Relaxed structures: ZnSe0.6875Te0.3125/In0.5Ga0.5P on In0.625Ga0.375P(110)

Each layer is strained to the substrate's lattice, and an alloy is one quasirandom cell.

Bulk In0.5Ga0.5P, strained in its (110) plane (8 Ga, 8 In and 16 P atoms), relaxed in r2SCAN+rVV10:
32
Lattice="8.0836 0 0 0 11.432 0 0 0 7.95" pbc="T T T"
P 6.061 4.172 0.886
P 2.131 10.01 0.889
P 2.016 4.294 0.997
In 4.078 5.755 0.958
In 8.042 5.762 0.953
P 5.955 9.902 0.995
Ga 4.079 11.359 0.958
In 8.05 11.369 0.958
P 4.044 1.206 2.979
In 2.062 2.796 3.023
In 6.027 2.789 3.018
P 7.971 7.27 2.978
In 2.056 8.615 3.016
Ga 6.025 8.613 3.017
P 0.004 1.318 3.089
P 4.153 7.153 3.086
P 2.134 4.417 4.971
Ga 4.081 5.77 5.007
In 8.049 5.766 5.006
P 6.059 10.009 4.972
Ga 4.073 11.371 5
Ga 8.046 11.385 5.005
P 5.953 4.294 5.076
P 2.018 10.117 5.073
P 7.974 1.435 6.848
In 2.055 2.8 6.919
Ga 6.023 2.797 6.918
P 4.045 7.266 6.853
Ga 2.059 8.639 6.92
Ga 6.032 8.624 6.925
P 4.148 1.321 6.953
P 0.004 7.383 6.954

A superlattice of the two layers (16 Ga, 16 In, 32 P, 22 Se, 10 Te and 32 Zn atoms), relaxed in r2SCAN:
128
Lattice="8.0836 0 0 0 11.432 0 0 0 32.4262" pbc="T T T"
Zn 0.07 0.108 0.933
Zn 4.063 5.772 0.868
Zn 3.967 0.116 0.98
Se 6.06 4.273 0.979
Zn 8.06 5.794 0.956
Se 2.025 9.997 1.032
Se 2.017 4.366 1.09
Te 6.054 9.979 1.05
Se 0.005 1.519 2.96
Se 4.016 1.505 3.047
Zn 6.048 2.892 3.035
Se 4.016 7.023 2.986
Zn 2.019 8.461 2.976
Zn 2.013 2.915 3.082
Se 0.008 7.031 3.094
Zn 6.045 8.361 3.078
Zn 8.069 0.136 4.946
Zn 4.022 5.632 4.987
Zn 4.018 0.193 5.13
Se 2.012 4.268 5.116
Se 6.058 4.27 5.083
Zn 0.007 5.679 5.141
Te 2.011 9.996 5.073
Te 6.041 9.999 5.086
Te 0.006 1.479 7.169
Se 4.023 1.496 7.22
Zn 2.099 2.985 7.206
Zn 5.974 2.964 7.185
Se 0.022 7.047 7.205
Te 4.02 7.061 7.161
Zn 6.16 8.503 7.197
Zn 1.926 8.593 7.263
Zn 8.08 5.67 9.244
Zn 0.083 0.026 9.33
Zn 3.959 0.086 9.267
Se 2.016 4.275 9.285
Se 6.064 4.271 9.261
Zn 4.044 5.619 9.307
Se 2.025 9.99 9.271
Te 6.055 9.976 9.318
Zn 2.026 8.468 11.206
Se 0.01 1.525 11.25
Se 4.028 1.493 11.31
Zn 2.027 2.898 11.318
Zn 6.053 2.88 11.283
Se 0.017 7.034 11.289
Se 4.015 7.035 11.277
Zn 6.048 8.375 11.364
Zn 8.07 0.104 13.196
Zn 4.031 5.607 13.246
Se 6.061 4.249 13.338
Zn 0.009 5.672 13.346
Te 2.018 9.985 13.309
Zn 4.033 0.158 13.387
Se 2.021 4.242 13.371
Te 6.053 9.977 13.409
Te 0.002 1.507 15.379
Te 4.045 7.128 15.363
Se 8.08 7.158 15.352
Se 4.052 1.405 15.526
Zn 2.147 2.987 15.511
Zn 5.95 2.987 15.484
Zn 1.947 8.656 15.559
Zn 6.137 8.652 15.663
P 2.115 9.989 17.448
P 2.031 4.23 17.459
P 6.056 4.182 17.464
In 8.064 5.676 17.55
P 5.966 9.919 17.603
Ga 4.051 11.31 17.595
In 4.065 5.655 17.728
In 8.07 11.319 17.672
In 2.061 2.802 19.536
P 7.983 7.285 19.5
P 4.043 1.216 19.559
In 6.032 2.794 19.578
In 2.058 8.638 19.593
Ga 6.034 8.636 19.604
P 0.008 1.343 19.723
P 4.154 7.192 19.719
P 2.139 4.42 21.502
In 8.056 5.775 21.546
P 5.958 4.3 21.646
Ga 4.085 5.777 21.612
P 6.069 10.013 21.565
Ga 4.079 11.374 21.582
Ga 8.054 11.391 21.621
P 2.023 10.121 21.664
P 4.151 1.334 23.523
P 7.981 1.445 23.452
In 2.058 2.814 23.466
Ga 6.03 2.807 23.496
P 4.051 7.265 23.456
P 0.01 7.374 23.516
Ga 2.063 8.638 23.506
Ga 6.041 8.621 23.502
P 6.066 4.174 25.423
P 2.136 10.012 25.424
P 2.021 4.291 25.511
In 4.081 5.754 25.508
In 8.049 5.764 25.481
P 5.964 9.912 25.504
Ga 4.084 11.364 25.474
In 8.06 11.376 25.507
P 4.051 1.195 27.5
In 2.068 2.786 27.535
P 7.975 7.277 27.511
Ga 6.032 8.624 27.512
P 0.01 1.312 27.644
In 6.033 2.785 27.551
P 4.163 7.162 27.625
In 2.061 8.619 27.552
P 2.135 4.437 29.463
In 8.059 5.77 29.545
P 6.066 10.004 29.464
Ga 4.075 11.377 29.537
P 5.964 4.305 29.603
Ga 4.082 5.78 29.552
P 2.021 10.108 29.629
Ga 8.053 11.39 29.575
Ga 6.056 8.499 31.3
P 4.124 1.377 31.444
P 7.993 1.418 31.439
In 2.034 2.806 31.372
Ga 6.038 2.767 31.398
P 4.04 7.203 31.441
Ga 2.034 8.556 31.409
P 0.01 7.277 31.571
